Relaxed point defects in Ti5MoN6 (C2/m)

Each is one defect in a periodic cell, named by the atoms that it adds and removes. Nearby atoms may have rearranged, and its site needn't be the most stable one. Unless it was free, the lattice is the bulk crystal's, which may come from another functional.

Ag in place of one Ti atom (AgMo8N48Ti39), relaxed in r2SCAN:
96
Lattice="-3.4411 0 9.7811 10.4048 0 0.0003 -5.2024 9.0152 -0.0002" pbc="T T T"
Ag 0.012 0.01 0.022
Ti 5.205 3.054 0
Ti 2.566 1.444 0.055
Ti -2.561 4.5 0.062
Ti -2.641 7.571 0.055
N 3.555 0.007 1.173
N 6.062 1.537 1.207
N -1.745 2.924 1.159
N 3.467 2.979 1.21
N 0.904 4.529 1.22
N 6.104 4.49 1.223
N -1.734 6.072 1.201
N 3.456 6.056 1.169
N 0.859 7.485 1.211
N 0.92 1.663 1.319
N -4.288 7.353 1.311
N 3.367 9.009 1.306
Ti -0.865 1.527 2.43
Ti 4.335 1.467 2.443
Ti 7.004 2.989 2.428
Mo -0.919 4.484 2.436
Ti 1.792 6.03 2.433
Ti 4.355 7.489 2.443
Ti -0.882 7.553 2.432
Ti 1.793 3.077 2.465
Mo 4.32 4.534 2.499
Ti -3.402 5.942 2.46
Mo -3.355 9.014 2.453
Mo 6.857 0.002 2.561
N 0.01 0.009 3.669
N 7.863 1.545 3.693
N 2.631 1.592 3.698
N 0.046 2.973 3.697
N 5.238 2.951 3.672
N -2.642 4.477 3.732
N 2.558 4.543 3.728
N 0.026 6.04 3.666
N 5.257 6.076 3.704
N -2.571 7.425 3.701
N 2.661 7.472 3.691
N -0.106 9.012 3.732
Ti 6.111 1.454 4.838
Ti 0.907 7.565 4.837
Ti 3.461 0.001 4.853
Ti 8.684 -0.001 4.883
Ti 0.853 1.459 4.944
Ti -1.717 3.044 4.894
Ti 3.486 3.053 4.896
Ti 0.921 4.512 4.932
Ti 6.058 4.509 4.857
Ti -1.715 5.973 4.895
Ti 3.484 5.97 4.896
Ti -4.347 7.56 4.943
N -3.335 9.011 6.04
N 6.958 0.009 6.113
N -0.892 1.541 6.093
N 4.334 1.568 6.087
N -3.484 2.969 6.087
N 1.732 2.951 6.113
N -0.794 4.479 6.055
N 4.415 4.54 6.055
N -3.461 6.04 6.118
N 1.709 6.082 6.082
N -0.869 7.448 6.083
N -6.093 7.477 6.096
Mo 0.121 0.004 7.237
Ti 2.629 1.46 7.332
Ti 5.177 3.071 7.318
Mo 2.65 4.534 7.281
Ti -0.032 5.95 7.324
Ti 2.614 7.498 7.337
Ti -2.559 7.558 7.344
Ti -2.571 1.523 7.35
Ti -0.032 2.996 7.356
Mo -2.523 4.482 7.35
Ti -5.225 6.019 7.35
Mo -0.064 9.011 7.364
N 6.059 1.657 8.47
N 0.864 7.359 8.479
N -6.806 9.009 8.48
N 3.404 0.006 8.604
N 0.907 1.544 8.578
N -1.688 2.929 8.622
N 3.503 2.978 8.572
N -4.344 4.526 8.565
N 0.864 4.492 8.559
N -1.7 6.073 8.58
N 3.513 6.052 8.61
N -4.296 7.479 8.573
Ti 4.402 1.434 9.715
Ti -0.869 4.504 9.737
Ti -0.797 7.583 9.717
Ti 1.754 0.006 9.776
Ti -3.441 3.044 9.777
Ti -3.435 5.974 9.778
Ti 1.758 5.963 9.778

Ag in place of one Mo atom (AgMo7N48Ti40), relaxed in r2SCAN:
96
Lattice="-3.4411 0 9.7811 10.4048 0 0.0003 -5.2024 9.0152 -0.0002" pbc="T T T"
Ti 7.781 1.418 0.014
Ti -0.036 3.043 0.025
Ti -2.591 4.499 0.018
Ti 2.684 4.501 0.021
Ti -0.022 5.969 0.035
Ti 2.581 7.555 0.019
N 0.991 4.507 1.121
N -1.795 6.116 1.133
N 3.5 0.002 1.205
N 0.869 1.525 1.223
N 6.042 1.53 1.192
N -1.79 2.912 1.156
N 3.46 2.941 1.174
N 6.074 4.512 1.234
N 3.46 6.068 1.203
N -4.347 7.485 1.184
N 0.858 7.493 1.224
N 3.549 9.01 1.164
Mo 7.029 0.033 2.432
Ti -0.902 1.486 2.421
Ti 4.332 1.515 2.438
Ti 1.782 3.037 2.449
Ti 6.958 3.004 2.426
Ti -3.419 6.041 2.424
Ti -0.899 7.522 2.442
Ti 4.338 7.552 2.429
Ag -0.825 4.533 2.533
Mo 4.243 4.494 2.473
Ti 1.762 5.987 2.46
Mo -3.456 8.969 2.511
N -0.05 0 3.695
N 5.204 0.012 3.671
N 2.644 1.547 3.682
N 7.834 1.575 3.717
N 0.083 2.859 3.747
N 5.233 2.975 3.69
N 2.53 4.515 3.728
N 5.223 6.038 3.666
N -2.533 7.431 3.718
N 2.636 7.472 3.688
N -2.736 4.505 3.756
N 0.103 6.165 3.758
Ti -4.285 7.54 4.824
Ti 8.671 0.012 4.858
Ti 0.916 1.439 4.861
Ti 6.059 1.475 4.917
Ti -1.733 3.035 4.93
Ti 3.482 3.058 4.859
Ti 0.922 4.505 4.941
Ti 3.487 5.974 4.865
Ti 0.86 7.579 4.938
Ti -1.743 9.005 4.852
Ti -4.33 4.512 4.972
Ti -1.749 5.957 4.953
N 7.032 0.025 6.08
N -0.854 1.526 6.118
N 4.319 1.54 6.075
N 1.735 2.918 6.087
N -3.487 2.968 6.112
N -0.754 4.498 6.061
N 4.363 4.511 6.118
N -3.507 6.062 6.088
N 1.739 6.088 6.109
N -6.068 7.477 6.075
N -0.861 7.493 6.121
N -3.425 8.984 6.121
Mo 5.287 0.037 7.342
Ti -2.608 1.506 7.32
Ti 2.654 1.499 7.333
Ti 0.036 3.035 7.341
Mo -2.515 4.529 7.256
Mo 2.581 4.492 7.323
Ti 0.008 5.972 7.344
Ti -2.605 7.472 7.322
Ti 2.639 7.561 7.336
Ti 5.186 2.989 7.355
Ti -5.176 6.042 7.355
Mo -5.215 8.978 7.41
N -4.317 4.513 8.543
N -1.753 8.988 8.545
N -1.804 0.037 8.578
N 0.921 1.55 8.563
N 6.115 1.583 8.601
N -1.688 2.985 8.571
N 3.52 2.961 8.591
N 0.861 4.511 8.581
N -1.68 6.038 8.592
N 3.51 6.048 8.564
N -4.26 7.443 8.593
N 0.911 7.459 8.57
Ti 6.941 0.012 9.738
Ti -0.831 1.459 9.744
Ti 1.794 3.047 9.749
Ti -6.018 7.594 9.702
Ti -3.468 9.007 9.739
Ti 1.798 5.968 9.761

Ag in place of one N atom (AgMo8N47Ti40), relaxed in r2SCAN:
96
Lattice="-3.4411 0 9.7811 10.4048 0 0.0003 -5.2024 9.0152 -0.0002" pbc="T T T"
Ti 5.209 3.048 0.016
Ti 0.06 9.012 0.045
Ti 2.647 4.497 0.074
Ti 5.166 5.941 0.059
N 8.727 0.008 1.184
Ag 0.844 1.543 1.171
N 6.042 1.562 1.188
N 3.446 2.918 1.188
N -1.743 3.006 1.209
N 0.879 4.52 1.213
N 6.119 4.503 1.215
N -1.745 6.041 1.202
N 3.431 6.09 1.193
N -4.347 7.465 1.214
N 0.862 7.476 1.216
N -1.69 8.994 1.195
Mo 6.945 0.057 2.428
Ti 4.323 1.48 2.436
Ti 6.926 2.968 2.433
Mo 4.312 4.528 2.392
Ti 1.766 6.002 2.432
Ti 4.313 7.528 2.439
Ti -3.428 6.006 2.461
Ti -0.889 7.489 2.454
Ti -1.104 1.48 2.583
Ti 1.901 3.193 2.592
Mo -0.878 4.531 2.566
Mo -3.349 8.839 2.627
N 5.172 0.004 3.688
N 2.642 1.564 3.687
N 0.049 2.942 3.682
N 5.21 2.981 3.687
N -2.68 4.48 3.701
N 5.221 6.041 3.684
N 0.07 6.078 3.704
N 2.63 7.5 3.699
N -5.248 9.01 3.677
N 7.765 1.549 3.774
N 2.61 4.586 3.758
N -2.512 7.358 3.762
Ti -1.754 9.005 4.839
Ti 0.886 1.457 4.851
Ti 6.095 1.467 4.893
Ti -1.697 3.064 4.881
Ti 3.476 3.055 4.936
Ti -4.284 4.51 4.931
Ti 0.847 4.501 4.88
Ti -1.686 5.936 4.854
Ti 3.46 5.973 4.924
Ti -4.292 7.541 4.854
Ti 0.874 7.554 4.877
Ti -6.892 9.012 4.948
N 1.794 0.009 6.086
N 4.345 1.52 6.11
N -0.874 1.559 6.078
N -3.479 2.943 6.096
N 1.737 2.976 6.088
N -0.835 4.501 6.121
N 4.422 4.521 6.077
N 1.722 6.032 6.089
N -3.472 6.066 6.1
N -6.071 7.483 6.105
N -0.863 7.476 6.105
N 1.782 9 6.091
Mo 0.014 0.026 7.334
Ti -2.587 1.481 7.332
Ti 2.617 1.494 7.329
Ti 0.034 2.983 7.309
Ti 5.223 3.06 7.336
Mo -2.655 4.5 7.345
Mo 2.684 4.513 7.35
Ti -5.208 6.015 7.33
Ti 0.034 5.984 7.339
Ti -2.583 7.529 7.314
Ti 2.57 7.498 7.33
Mo 0.056 9.002 7.395
N 1.024 1.551 8.538
N -4.451 4.609 8.533
N 0.883 7.344 8.541
N -1.778 0.002 8.576
N 6.119 1.589 8.584
N -1.677 2.973 8.578
N 3.526 2.95 8.586
N 0.863 4.482 8.571
N -1.697 6.026 8.568
N 3.497 6.083 8.594
N -4.286 7.49 8.568
N -1.75 9.003 8.566
Ti -0.607 1.425 9.575
Ti -3.5 3.26 9.567
Ti 1.606 8.835 9.568
Ti -3.44 5.984 9.747
Ti -0.835 7.528 9.73
Ti -6.049 7.574 9.75
Ti 4.365 1.462 9.775
Ti 4.33 4.524 9.766
